Relaxed surfaces of SnSi23 (Pm-3n)

Miller indices refer to the conventional cell with roughly a = 10.2 Å. A slab's termination, or an adsorbate's site, needn't be the most stable one. Unless it was free, the lattice is the bulk crystal's, which may come from another functional.

A (111) slab with C added as an adsorbate (CSi92Sn4), relaxed in RPBE with the first 71 atoms held:
97
Lattice="14.5688 0 0 7.2844 12.6169 0 0 0 26.7594" pbc="T T F"
Si 0 0 6.126
Si 12.518 0.366 7.116
Si 1.343 1.593 7.116
Si 14.651 5.452 7.074
Si 11.965 9.819 7.074
Si 17.09 9.962 7.074
Si 7.992 10.658 7.116
Si 5.59 0.967 7.692
Si 10.937 4.357 7.692
Si 5.327 7.293 7.692
Si 14.591 3.301 8.048
Si 12.58 5.923 7.984
Si 17.718 7.934 7.984
Si 10.132 10.947 8.048
Si 18.983 10.986 8.048
Si 13.408 11.377 7.984
Si 3.264 0.689 8.095
Si 12.34 2.482 8.095
Si 6.249 9.446 8.095
Si 15.91 6.607 8.723
Si 12.335 8.152 8.723
Si 15.461 10.475 8.723
Si 7.284 4.206 8.864
Sn 0 0 9.156
Si 14.569 8.411 9.448
Si 6.431 2.108 9.601
Si 9.528 4.516 9.601
Si 5.894 5.994 9.601
Si 2.667 1.54 10.244
Si 11.902 1.54 10.244
Si 7.284 9.538 10.244
Si 15.422 3.083 10.291
Si 9.528 10.336 10.291
Si 18.756 11.814 10.291
Si 16.39 5.257 10.643
Si 10.927 8.411 10.643
Si 16.39 11.565 10.643
Si 8.138 1.122 10.995
Si 4.618 2.666 11.041
Si 9.951 2.666 11.041
Si 4.188 5.008 10.995
Si 9.528 6.486 10.995
Si 7.284 7.285 11.041
Si 13.715 2.098 11.684
Si 20.463 10.829 11.684
Si 9.528 12.307 11.684
Si 14.569 8.411 11.838
Sn 7.284 4.206 12.13
Si 0 0 12.422
Si 15.422 6.313 12.575
Si 12.325 8.721 12.575
Si 15.959 10.199 12.575
Si 7.284 1.127 13.218
Si 4.618 5.745 13.218
Si 9.951 5.745 13.218
Si 5.041 1.925 13.265
Si 10.381 3.403 13.265
Si 6.431 7.289 13.265
Si 3.642 0 13.617
Si 12.748 3.154 13.617
Si 5.463 9.463 13.617
Si 13.715 5.328 13.968
Si 11.902 6.872 14.015
Si 17.235 6.872 14.015
Si 17.666 9.214 13.968
Si 12.325 10.692 13.968
Si 14.569 11.49 14.015
Si 8.675 2.418 14.658
Si 5.041 3.896 14.658
Si 8.138 6.304 14.658
Si 0 0 14.812
Si 7.282 4.205 14.941
Si 2.202 0.82 15.199
Si 13.215 1.81 15.489
Sn 14.512 8.435 15.56
Si 6.525 10.478 15.552
Si 11.358 0.536 16.158
Si 1.999 2.84 16.228
Si 16.747 5.99 16.21
Si 11.272 7.626 16.186
Si 11.53 10.012 16.219
Si 15.51 11.546 16.221
Si 14.46 5.179 16.305
Si 17.381 10.001 16.306
Si 8.523 9.33 16.362
Si 9.197 1.096 16.569
Si 3.746 4.224 16.689
Si 8.983 7.117 16.736
C 9.807 10.54 16.774
Si 8.913 12.101 16.977
Si 19.406 11.158 17.079
Si 14.435 2.912 17.201
Si 13.665 10.438 17.294
Si 13.147 6.825 17.369
Si 16.571 8.061 17.375
Si 14.472 8.489 18.342
Sn 14.051 0.275 18.637
